Relaxed structures from a DFT study of a Si dangling bond (backed by three O) near the interface of SiO2 on the polar faces of 4H-SiC

They can include metastable forms and reference structures, such as a clean host or a free molecule. Learned potentials proposed many of the starting structures, and made any amorphous part.

A reaction's end (C91FH9O64Si120), relaxed in r2SCAN:
285
Lattice="11.0972 0 0 -0.4268 11.089 0 -0.8096 0.6209 25.9901" pbc="T T T"
C 4.057 4.634 0.499
C 4.929 1.632 0.638
C 3.164 7.625 0.62
C 7.954 1.04 0.73
C 0.962 5.302 0.718
C 6.152 6.863 0.694
C 8.27 9.026 0.694
C 2.312 10.56 0.749
C 10.845 0.111 0.754
C 1.881 2.382 0.75
C 10.006 3.051 0.777
C 7.028 3.889 0.773
C 9.173 6.065 0.82
C 0.177 8.288 0.795
C 5.298 9.815 0.775
Si 3.622 2.897 1.225
Si 2.747 5.852 1.16
Si 6.59 2.174 1.342
Si 5.733 5.129 1.289
Si 4.871 8.085 1.325
Si 1.89 8.818 1.334
Si 7.027 10.32 1.263
Si 1.454 0.661 1.37
Si 0.599 3.579 1.374
Si 8.731 4.316 1.389
Si -0.232 6.585 1.43
Si 7.846 7.322 1.351
Si 9.978 9.499 1.369
Si 4.028 11.042 1.353
Si 9.628 1.364 1.487
C 2.746 5.843 3.118
C 6.59 2.151 3.23
C 3.616 2.898 3.155
C 5.724 5.112 3.19
C 7.87 7.32 3.232
C 4.874 8.072 3.21
C 1.901 8.806 3.224
C 7.03 10.312 3.185
C 4.031 11.036 3.234
C 1.464 0.669 3.252
C 9.598 1.388 3.323
C 0.615 3.609 3.254
C 8.731 4.355 3.261
C -0.226 6.572 3.283
C 9.996 9.521 3.251
Si 3.181 1.179 3.849
Si 5.306 3.387 3.837
Si 2.337 4.126 3.814
Si 4.444 6.341 3.817
Si 1.493 7.072 3.845
Si 6.587 8.572 3.832
Si 6.167 0.429 3.855
Si 0.206 1.896 3.913
Si 8.294 2.632 3.886
Si 10.442 4.844 3.887
Si 7.434 5.595 3.851
Si 9.578 7.805 3.883
Si 3.602 9.307 3.858
Si 0.615 10.027 3.873
Si 8.722 10.751 3.892
C 6.168 0.419 5.749
C 5.311 3.382 5.739
C 2.341 4.127 5.728
C 7.44 5.597 5.743
C 4.451 6.345 5.723
C 1.491 7.075 5.742
C 6.587 8.567 5.733
C 3.182 1.175 5.754
C 0.198 1.899 5.789
C 8.295 2.632 5.767
C 10.441 4.851 5.766
C 9.583 7.809 5.766
C 3.605 9.305 5.754
C 0.619 10.031 5.769
C 8.722 10.757 5.774
Si 1.48 0.671 6.399
Si 9.577 1.397 6.384
Si 6.583 2.139 6.375
Si 3.611 2.895 6.383
Si 0.638 3.63 6.378
Si 8.726 4.363 6.371
Si 5.727 5.113 6.358
Si 2.761 5.846 6.379
Si -0.218 6.58 6.369
Si 7.863 7.329 6.361
Si 4.882 8.069 6.368
Si 1.906 8.8 6.386
Si 10.009 9.534 6.396
Si 7.013 10.28 6.393
Si 4.035 11.028 6.386
C 8.731 4.362 8.249
C 5.726 5.116 8.243
C -0.212 6.586 8.246
C 7.862 7.337 8.237
C 1.479 0.675 8.29
C 9.577 1.396 8.257
C 6.581 2.132 8.259
C 3.613 2.89 8.284
C 0.644 3.633 8.258
C 2.759 5.846 8.279
C 4.886 8.068 8.265
C 1.907 8.801 8.278
C 10.011 9.54 8.281
C 7.014 10.284 8.285
C 4.034 11.025 8.285
Si 6.992 3.863 8.84
Si 9.162 6.119 8.829
Si 7.874 0.923 8.917
Si 4.883 1.657 8.939
Si 1.91 2.406 8.925
Si 10.04 3.112 8.853
Si 4.033 4.613 8.92
Si 1.054 5.351 8.913
Si 6.164 6.835 8.89
Si 3.188 7.57 8.918
Si 0.198 8.306 8.902
Si 8.296 9.051 8.904
Si 5.309 9.789 8.922
Si 2.331 10.528 8.916
Si -0.664 11.271 8.909
C 10.053 3.102 10.715
C 6.986 3.855 10.692
C 9.163 6.125 10.679
C 7.879 0.929 10.829
C 1.909 2.416 10.833
C 4.039 4.615 10.829
C 1.054 5.349 10.825
C 6.168 6.834 10.788
C 3.194 7.573 10.825
C 0.194 8.301 10.793
C 8.297 9.051 10.8
C 5.311 9.789 10.827
C 2.328 10.53 10.805
C -0.667 11.281 10.802
C 4.881 1.657 10.87
Si 8.733 4.361 11.11
Si 1.474 0.682 11.415
Si 5.772 5.098 11.399
Si -0.256 6.568 11.403
Si 7.883 7.305 11.395
Si 1.897 8.805 11.424
Si 10.015 9.549 11.402
Si 7.021 10.286 11.445
Si 9.589 1.433 11.457
Si 6.607 2.171 11.456
Si 3.602 2.907 11.506
Si 0.606 3.629 11.464
Si 2.767 5.85 11.465
Si 4.904 8.065 11.468
Si 4.023 11.004 11.482
C 8.741 4.346 12.835
C 1.479 0.685 13.273
C 5.817 5.086 13.282
C -0.282 6.541 13.306
C 7.903 7.278 13.293
C 1.879 8.803 13.297
C 10.019 9.566 13.272
C 7.023 10.287 13.335
C 9.587 1.461 13.437
C 6.621 2.184 13.392
C 0.568 3.634 13.421
C 2.787 5.866 13.376
C 4.925 8.059 13.411
C 4.022 10.986 13.403
C 3.585 2.926 13.472
Si 7.639 5.445 13.81
Si 8.358 2.886 13.892
Si 10.197 4.801 13.862
Si 4.56 6.306 13.941
Si 1.422 7.082 13.909
Si 9.6 7.822 13.855
Si 0.621 10.053 13.896
Si 8.732 10.786 13.936
Si 6.17 0.435 13.968
Si 3.166 1.152 13.971
Si 0.229 1.882 14.002
Si 5.349 3.419 13.976
Si 6.665 8.534 13.973
Si 3.56 9.22 14.032
Si 2.251 4.201 14.059
C 8.72 4.416 15.159
H 1.254 7.157 15.355
O 9.544 7.956 15.487
O 0.67 10.226 15.542
O 6.055 0.448 15.585
O 2.963 1.032 15.604
O 5.505 3.628 15.614
O 4.814 6.17 15.574
O 6.995 8.575 15.608
O 3.338 8.935 15.64
O 8.738 10.533 15.57
O 0.434 1.671 15.664
O 2.009 4.478 15.68
Si 8.496 9.021 16.136
Si 1.536 0.555 16.235
H 8.702 4.455 16.245
Si 5.187 4.917 16.544
Si 6.238 0.768 17.142
H 10.412 1.7 17.094
Si 2.402 5.141 17.119
O 2.46 6.754 17.087
Si 3.082 8.257 17.111
O 7.452 1.821 17.301
O 3.886 4.588 17.445
O 6.283 5.264 17.685
O 8.776 8.969 17.703
O 1.64 0.447 17.839
O 4.899 1.458 17.761
O 4.557 8.231 17.766
O 10.009 1.463 17.942
O 6.132 10.43 17.857
O 2.063 9.154 17.978
O 1.501 4.578 18.343
Si 8.627 2.143 18.368
O 8.806 3.764 18.48
Si 5.612 9.092 18.612
O 8.983 6.478 18.68
Si 8.42 7.984 18.927
Si 1.482 10.327 18.923
O 6.801 8.062 19.028
Si 4.551 2.202 19.161
O 2.993 2.594 19.282
Si 5.964 4.99 19.278
O 5.467 3.486 19.443
Si 8.79 5.06 19.454
O 0.077 10.017 19.65
Si 1.876 3.688 19.663
O 8.148 1.467 19.761
H 3.5 6.769 19.927
O 4.918 6.04 19.968
F 2.801 7.41 19.965
O 4.933 9.57 19.985
O 7.322 5.164 20.128
O 2.536 10.643 20.133
O 0.534 2.949 20.199
O 4.971 1.157 20.309
O 9.063 8.573 20.271
H 5.403 6.755 20.399
O 9.875 4.858 20.622
Si 4.074 10.745 20.666
Si -0.996 9.69 20.811
O 2.409 4.625 20.901
Si 8.655 1.159 21.261
Si -0.5 3.568 21.299
O 9.242 10.98 21.284
O 9.505 2.469 21.719
O 0.974 6.648 21.792
O -0.235 9.03 22.079
O 7.339 0.917 22.193
Si 1.626 5.225 22.195
O 4.515 10.644 22.224
O 0.409 4.163 22.521
Si 0.165 7.635 22.77
Si 5.614 11.514 23.059
O 9.913 6.828 23.22
O 2.521 5.505 23.517
O 5.21 1.566 23.814
O 8.814 4.463 24.094
O 1.125 7.918 24.052
O 4.116 3.701 24.221
O 9.753 2.034 24.311
O 5.076 5.993 24.303
O 3.926 8.18 24.264
O 6.666 8.251 24.267
O 2.379 10.116 24.326
O 8.705 10.376 24.327
O 6.159 10.659 24.305
O -0.006 11.245 24.324
O 2.617 1.586 24.36
Si 9.562 5.884 24.474
Si 3.677 5.175 24.604
Si 4.073 2.204 24.742
Si 5.313 7.516 24.817
Si 2.43 8.56 24.759
Si 7.311 9.672 24.831
Si 1.494 11.321 24.895
Si 9.626 11.629 24.88
Si 8.787 3.125 25.04
O 7.433 2.144 25.321
O -0.116 5.671 25.278
O 8.515 6.758 25.361
H 0.99 3.014 25.645
H 6.252 4.498 25.668
H -0.652 8.861 25.69
H 4.455 10.446 25.672

A reaction's end (C91FH7O63Si120), relaxed in r2SCAN:
282
Lattice="11.0972 0 0 -0.4268 11.089 0 -0.8096 0.6209 25.9901" pbc="T T T"
C 4.059 4.633 0.503
C 4.93 1.633 0.643
C 3.168 7.624 0.623
C 7.959 1.04 0.731
C 0.97 5.3 0.723
C 6.156 6.862 0.696
C 8.274 9.026 0.697
C 10.848 0.11 0.758
C 1.884 2.381 0.754
C 10.011 3.05 0.78
C 7.031 3.888 0.773
C 9.181 6.066 0.81
C 0.181 8.288 0.797
C 5.301 9.815 0.778
C 2.315 10.559 0.753
Si 3.624 2.897 1.23
Si 2.752 5.852 1.166
Si 6.594 2.174 1.343
Si 5.736 5.129 1.29
Si 7.851 7.32 1.347
Si 4.875 8.084 1.328
Si 1.893 8.817 1.337
Si 7.031 10.32 1.265
Si 1.457 0.66 1.374
Si 0.603 3.578 1.378
Si 8.736 4.316 1.385
Si -0.227 6.584 1.43
Si 9.981 9.498 1.371
Si 4.031 11.041 1.357
Si 9.631 1.363 1.489
C 2.749 5.842 3.122
C 6.592 2.15 3.231
C 3.618 2.897 3.159
C 5.727 5.11 3.191
C 7.874 7.318 3.23
C 4.876 8.071 3.213
C 1.903 8.804 3.227
C 7.032 10.31 3.187
C 4.033 11.035 3.236
C 1.466 0.667 3.255
C 9.6 1.387 3.325
C 0.617 3.608 3.257
C 8.734 4.355 3.258
C -0.223 6.571 3.284
C 9.998 9.52 3.254
Si 5.308 3.386 3.838
Si 2.339 4.124 3.817
Si 4.447 6.34 3.82
Si 1.495 7.071 3.847
Si 6.59 8.57 3.832
Si 6.169 0.428 3.856
Si 3.183 1.177 3.852
Si 0.208 1.894 3.916
Si 8.296 2.631 3.886
Si 10.443 4.843 3.887
Si 7.436 5.593 3.851
Si 9.58 7.803 3.884
Si 3.605 9.305 3.861
Si 0.617 10.025 3.876
Si 8.724 10.75 3.893
C 5.311 3.38 5.741
C 2.341 4.125 5.731
C 7.44 5.595 5.743
C 4.452 6.342 5.725
C 1.492 7.073 5.744
C 6.588 8.565 5.733
C 6.168 0.416 5.75
C 3.182 1.172 5.756
C 0.199 1.896 5.791
C 8.295 2.631 5.767
C 10.441 4.849 5.767
C 9.583 7.806 5.767
C 3.606 9.303 5.756
C 0.62 10.029 5.771
C 8.722 10.754 5.775
Si 1.48 0.668 6.401
Si 9.577 1.395 6.385
Si 6.584 2.137 6.376
Si 3.611 2.892 6.384
Si 0.638 3.628 6.38
Si 8.726 4.36 6.371
Si 5.728 5.11 6.359
Si 2.761 5.843 6.38
Si -0.218 6.578 6.37
Si 7.863 7.327 6.362
Si 4.883 8.066 6.369
Si 1.906 8.797 6.388
Si 10.009 9.531 6.397
Si 7.014 10.277 6.394
Si 4.035 11.026 6.388
C 8.73 4.359 8.249
C 5.725 5.113 8.244
C -0.214 6.583 8.247
C 7.861 7.334 8.239
C 1.478 0.671 8.292
C 9.576 1.393 8.258
C 6.58 2.128 8.26
C 3.612 2.887 8.285
C 0.643 3.629 8.259
C 2.758 5.843 8.28
C 4.885 8.065 8.266
C 1.906 8.798 8.279
C 10.01 9.537 8.282
C 7.013 10.281 8.286
C 4.033 11.022 8.286
Si 6.991 3.86 8.84
Si 9.161 6.116 8.83
Si 7.873 0.919 8.917
Si 4.881 1.653 8.94
Si 1.909 2.403 8.926
Si 10.038 3.108 8.853
Si 4.032 4.61 8.92
Si 1.051 5.348 8.913
Si 6.163 6.833 8.891
Si 3.187 7.567 8.918
Si 0.196 8.302 8.903
Si 8.295 9.048 8.906
Si 5.307 9.785 8.923
Si 2.33 10.524 8.917
Si -0.665 11.268 8.91
C 10.049 3.097 10.716
C 6.983 3.85 10.693
C 9.16 6.121 10.68
C 7.877 0.924 10.829
C 1.906 2.411 10.834
C 4.036 4.612 10.828
C 1.05 5.345 10.824
C 6.165 6.832 10.79
C 3.191 7.569 10.826
C 0.192 8.297 10.795
C 8.294 9.047 10.802
C 5.308 9.786 10.829
C 2.326 10.526 10.807
C -0.669 11.276 10.803
C 4.878 1.653 10.871
Si 8.73 4.357 11.111
Si 1.471 0.677 11.416
Si 5.77 5.095 11.397
Si -0.259 6.563 11.405
Si 7.88 7.301 11.397
Si 1.895 8.801 11.425
Si 10.012 9.545 11.404
Si 7.019 10.281 11.447
Si 9.586 1.428 11.458
Si 6.604 2.165 11.456
Si 3.599 2.903 11.506
Si 0.602 3.624 11.463
Si 2.762 5.846 11.462
Si 4.9 8.062 11.47
Si 4.02 11 11.485
C 8.737 4.341 12.836
C 1.475 0.679 13.274
C 5.813 5.082 13.279
C -0.287 6.536 13.308
C 7.899 7.273 13.295
C 1.875 8.798 13.3
C 10.014 9.561 13.274
C 7.019 10.282 13.338
C 9.583 1.455 13.438
C 6.619 2.177 13.39
C 0.563 3.627 13.418
C 2.781 5.861 13.37
C 4.918 8.056 13.416
C 4.018 10.982 13.408
C 3.581 2.923 13.472
Si 7.634 5.44 13.81
Si 8.354 2.881 13.893
Si 10.194 4.795 13.863
Si 4.552 6.3 13.933
Si 1.419 7.076 13.908
Si 9.595 7.817 13.859
Si 0.616 10.047 13.896
Si 8.728 10.781 13.94
Si 6.167 0.429 13.974
Si 3.162 1.149 13.971
Si 0.225 1.876 14.002
Si 5.348 3.413 13.969
Si 6.661 8.529 13.976
Si 3.553 9.217 14.04
Si 2.243 4.197 14.054
C 8.718 4.409 15.161
H 1.258 7.151 15.356
O 9.539 7.952 15.491
O 0.669 10.215 15.543
O 6.055 0.438 15.592
O 2.958 1.029 15.604
O 5.52 3.622 15.603
O 4.789 6.16 15.565
O 6.99 8.57 15.611
O 8.735 10.527 15.574
O 0.429 1.662 15.665
O 1.981 4.484 15.671
O 3.316 8.942 15.656
Si 8.489 9.016 16.143
Si 1.532 0.547 16.232
H 8.7 4.449 16.247
Si 5.174 4.905 16.527
H 10.399 1.752 17.098
Si 2.395 5.128 17.111
O 2.452 6.744 17.107
Si 3.08 8.245 17.119
Si 6.221 0.754 17.153
O 7.446 1.796 17.317
O 3.871 4.543 17.408
O 6.259 5.279 17.666
O 8.767 8.97 17.71
O 4.886 1.467 17.754
O 4.55 8.197 17.773
O 1.227 11.504 17.833
O 6.086 10.417 17.879
O 10.014 1.533 17.958
O 2.087 9.101 18.072
O 1.496 4.58 18.341
Si 8.604 2.157 18.387
O 8.72 3.781 18.522
Si 5.581 9.07 18.639
O 8.955 6.489 18.702
Si 8.396 7.997 18.942
Si 1.478 10.323 18.945
O 6.786 8.07 19.04
Si 4.544 2.212 19.156
Si 5.91 5.013 19.25
O 2.982 2.595 19.289
O 5.468 3.489 19.439
Si 8.713 5.085 19.486
Si 1.874 3.7 19.666
O 0.061 10.021 19.651
O 8.152 1.459 19.777
F 4.789 5.984 19.767
O 4.855 9.554 19.985
O 7.232 5.235 20.136
O 0.515 2.994 20.203
O 2.505 10.666 20.173
O 4.965 1.161 20.299
O 9.047 8.593 20.282
O 9.802 4.876 20.651
Si 4.057 10.76 20.676
Si 10.091 9.699 20.82
O 2.422 4.636 20.896
Si 8.661 1.17 21.279
Si -0.523 3.605 21.304
O 9.252 10.995 21.31
O 9.507 2.484 21.732
O 1.047 6.699 21.756
O -0.229 9.034 22.078
O 7.343 0.931 22.21
Si 1.645 5.249 22.184
O 4.515 10.665 22.229
O 0.399 4.222 22.508
Si 0.192 7.642 22.758
Si 5.618 11.522 23.069
O 9.961 6.803 23.202
O 2.523 5.515 23.518
O 5.218 1.57 23.833
O 1.139 7.919 24.049
O 8.83 4.463 24.097
O 4.106 3.701 24.222
O 9.765 2.034 24.315
O 5.079 5.989 24.311
O 3.935 8.182 24.267
O 6.676 8.246 24.276
O 2.386 10.117 24.331
O 8.707 10.377 24.329
O 6.159 10.653 24.307
O -0.002 11.238 24.329
O 2.618 1.585 24.364
Si 9.588 5.88 24.469
Si 3.677 5.177 24.608
Si 4.072 2.205 24.749
Si 5.32 7.513 24.817
Si 2.44 8.561 24.764
Si 7.315 9.67 24.834
Si 1.497 11.319 24.9
Si 9.631 11.627 24.884
Si 8.796 3.124 25.042
O 7.444 2.142 25.322
O -0.096 5.665 25.282
O 8.547 6.767 25.352
H 0.993 3.013 25.649
H 6.253 4.497 25.668
H -0.648 8.861 25.692
H 4.459 10.446 25.675

A reaction's end (C91FH9O64Si120), relaxed in HSE06:
285
Lattice="11.0972 0 0 -0.4268 11.089 0 -0.8096 0.6209 25.9901" pbc="T T T"
C 4.06 4.634 0.51
C 3.17 7.621 0.635
C 7.967 1.049 0.738
C 4.939 1.634 0.653
C 0.97 5.299 0.728
C 6.155 6.865 0.709
C 8.279 9.029 0.713
C 10.855 0.112 0.775
C 1.89 2.38 0.766
C 10.018 3.051 0.797
C 7.034 3.891 0.783
C 9.185 6.067 0.806
C 0.186 8.289 0.811
C 5.308 9.816 0.786
C 2.321 10.562 0.769
Si 3.63 2.895 1.238
Si 2.751 5.848 1.179
Si 5.737 5.128 1.299
Si 4.877 8.088 1.34
Si 7.037 10.327 1.274
Si 1.462 0.661 1.389
Si 6.6 2.175 1.358
Si 0.609 3.578 1.392
Si 8.74 4.319 1.394
Si -0.225 6.584 1.44
Si 7.857 7.321 1.354
Si 1.896 8.82 1.351
Si 9.986 9.499 1.385
Si 4.038 11.044 1.367
Si 9.637 1.364 1.504
C 2.751 5.841 3.126
C 6.596 2.15 3.24
C 3.622 2.896 3.163
C 5.728 5.11 3.196
C 7.876 7.317 3.234
C 4.878 8.071 3.218
C 1.907 8.803 3.235
C 7.036 10.312 3.191
C 4.037 11.035 3.243
C 1.471 0.666 3.265
C 9.604 1.386 3.336
C 0.621 3.607 3.266
C 8.737 4.356 3.264
C -0.221 6.57 3.291
C 10.002 9.519 3.263
Si 5.311 3.385 3.843
Si 2.343 4.123 3.822
Si 4.449 6.339 3.823
Si 6.593 8.571 3.834
Si 6.173 0.427 3.861
Si 3.187 1.177 3.857
Si 0.212 1.893 3.922
Si 8.3 2.631 3.89
Si 10.446 4.842 3.891
Si 7.439 5.593 3.853
Si 1.498 7.07 3.85
Si 9.582 7.802 3.888
Si 3.608 9.306 3.866
Si 0.62 10.024 3.881
Si 8.727 10.748 3.899
C 5.313 3.378 5.739
C 2.345 4.123 5.729
C 7.442 5.593 5.741
C 4.454 6.341 5.723
C 1.495 7.07 5.743
C 6.59 8.563 5.73
C 6.171 0.414 5.75
C 3.186 1.17 5.756
C 0.202 1.894 5.792
C 8.297 2.629 5.767
C 10.444 4.846 5.766
C 9.585 7.804 5.766
C 3.608 9.302 5.756
C 0.622 10.026 5.772
C 8.724 10.751 5.776
Si 1.483 0.666 6.399
Si 9.579 1.392 6.38
Si 6.586 2.135 6.372
Si 3.614 2.89 6.382
Si 0.641 3.626 6.375
Si 8.728 4.358 6.367
Si 5.729 5.109 6.355
Si 2.764 5.841 6.377
Si -0.215 6.575 6.365
Si 7.864 7.325 6.357
Si 4.885 8.064 6.366
Si 1.909 8.795 6.385
Si 10.011 9.528 6.394
Si 7.015 10.275 6.391
Si 4.038 11.024 6.386
C 9.576 1.388 8.249
C 8.731 4.355 8.242
C 5.726 5.11 8.235
C -0.211 6.579 8.238
C 7.861 7.331 8.229
C 1.48 0.668 8.284
C 6.581 2.124 8.252
C 3.614 2.883 8.277
C 0.646 3.627 8.25
C 2.76 5.839 8.272
C 4.887 8.062 8.258
C 1.908 8.794 8.272
C 10.011 9.533 8.274
C 7.013 10.277 8.279
C 4.035 11.018 8.279
Si 10.04 3.103 8.84
Si 6.991 3.855 8.827
Si 9.163 6.113 8.816
Si 7.873 0.915 8.908
Si 4.882 1.649 8.933
Si 1.91 2.399 8.916
Si 4.034 4.606 8.911
Si 1.054 5.344 8.903
Si 6.164 6.829 8.881
Si 3.19 7.563 8.909
Si 0.198 8.298 8.892
Si 8.295 9.044 8.895
Si 5.308 9.781 8.915
Si 2.332 10.52 8.907
Si -0.664 11.264 8.898
C 10.052 3.09 10.697
C 6.981 3.844 10.675
C 9.162 6.118 10.661
C 7.876 0.918 10.813
C 1.907 2.408 10.817
C 4.038 4.606 10.814
C 1.053 5.34 10.809
C 6.165 6.826 10.775
C 3.193 7.563 10.812
C 0.193 8.292 10.778
C 8.292 9.042 10.787
C 5.307 9.779 10.818
C 2.327 10.521 10.792
C -0.67 11.272 10.785
C 4.878 1.647 10.858
Si 8.731 4.351 11.08
Si 1.471 0.673 11.392
Si 9.584 1.422 11.44
Si 6.604 2.16 11.439
Si 0.603 3.619 11.444
Si 5.771 5.088 11.38
Si 2.765 5.84 11.447
Si -0.258 6.557 11.386
Si 7.881 7.295 11.377
Si 1.896 8.795 11.405
Si 10.011 9.539 11.38
Si 7.017 10.277 11.433
Si 3.599 2.898 11.49
Si 4.901 8.055 11.457
Si 4.02 10.994 11.471
C 8.737 4.334 12.802
C 1.472 0.675 13.245
C 10.012 9.553 13.245
C 5.817 5.074 13.259
C -0.285 6.526 13.283
C 7.9 7.263 13.269
C 1.875 8.79 13.275
C 7.015 10.277 13.322
C 9.577 1.447 13.41
C 6.62 2.172 13.366
C 3.579 2.918 13.449
C 0.561 3.623 13.39
C 2.785 5.854 13.353
C 4.919 8.047 13.399
C 4.016 10.975 13.391
Si 10.192 4.787 13.83
Si 7.637 5.43 13.779
Si 9.595 7.809 13.828
Si 3.157 1.143 13.946
Si 8.353 2.876 13.858
Si 5.347 3.405 13.945
Si 4.558 6.289 13.92
Si 1.419 7.068 13.884
Si 0.614 10.041 13.857
Si 8.727 10.77 13.915
Si 6.163 0.429 13.961
Si 0.217 1.871 13.966
Si 2.24 4.191 14.032
Si 6.665 8.52 13.95
Si 3.552 9.208 14.018
C 8.719 4.4 15.118
H 1.257 7.143 15.331
O 4.809 6.139 15.549
O 9.544 7.939 15.456
O 0.659 10.211 15.497
O 8.736 10.507 15.545
O 6.035 0.476 15.575
O 2.938 1.028 15.574
O 0.408 1.659 15.622
O 5.514 3.604 15.576
O 1.971 4.479 15.646
O 7 8.55 15.578
O 3.316 8.925 15.63
Si 8.494 8.996 16.112
Si 1.506 0.544 16.18
H 8.705 4.438 16.203
Si 5.17 4.877 16.51
Si 6.22 0.732 17.148
H 10.383 1.742 17.072
Si 2.392 5.117 17.085
O 2.454 6.731 17.074
Si 3.054 8.242 17.092
O 7.431 1.784 17.325
O 3.862 4.526 17.378
O 6.244 5.206 17.671
O 8.779 8.927 17.675
O 4.893 1.375 17.826
O 4.498 8.226 17.795
O 6.134 10.371 17.789
O 1.163 11.495 17.774
O 10.001 1.521 17.93
O 2.011 9.073 18.008
O 1.508 4.581 18.329
Si 8.601 2.145 18.375
O 8.73 3.767 18.497
Si 5.597 9.076 18.604
O 8.946 6.463 18.705
Si 8.388 7.973 18.912
Si 1.44 10.321 18.875
O 6.779 8.04 18.979
Si 4.53 2.112 19.232
Si 5.901 4.92 19.25
O 2.985 2.587 19.279
O 5.468 3.401 19.46
Si 8.707 5.056 19.476
Si 1.89 3.695 19.648
O 0.05 10.001 19.629
O 8.174 1.462 19.778
F 4.788 5.9 19.777
O 4.958 9.609 19.958
O 2.511 10.708 20.011
O 7.225 5.174 20.124
O 0.529 3 20.183
O 9.026 8.585 20.25
O 4.869 1.093 20.415
O 9.792 4.846 20.644
Si 3.988 10.623 20.749
Si 10.08 9.676 20.792
O 2.425 4.638 20.884
H 2.94 8.142 21.018
Si 8.687 1.162 21.273
Si -0.507 3.59 21.287
O 9.249 10.968 21.296
O 3.094 8.88 21.615
O 9.557 2.452 21.732
O 1.063 6.685 21.763
O -0.249 8.997 22.049
O 7.389 0.964 22.229
Si 1.652 5.225 22.181
H 3.691 8.574 22.311
O 4.608 10.645 22.274
O 0.409 4.206 22.495
Si 0.197 7.632 22.756
Si 5.665 11.554 23.079
O 9.979 6.782 23.214
O 2.536 5.5 23.51
O 5.243 1.592 23.838
O 1.138 7.92 24.049
O 8.834 4.46 24.124
O 4.117 3.705 24.24
O 9.758 2.029 24.336
O 5.071 6.004 24.32
O 3.925 8.183 24.262
O 6.658 8.273 24.293
O 6.207 10.705 24.338
O 0.01 11.259 24.347
O 2.643 1.58 24.377
O 2.384 10.115 24.362
O 8.736 10.361 24.36
Si 9.592 5.876 24.486
Si 3.678 5.176 24.617
Si 4.093 2.207 24.757
Si 5.317 7.521 24.84
Si 2.424 8.562 24.785
Si 7.326 9.685 24.853
Si 1.506 11.328 24.919
Si 9.64 11.627 24.903
Si 8.8 3.121 25.065
O -0.099 5.671 25.308
O 7.447 2.153 25.356
O 8.55 6.765 25.362
H 0.997 3.008 25.663
H 6.254 4.496 25.679
H -0.645 8.867 25.707
H 4.468 10.45 25.683
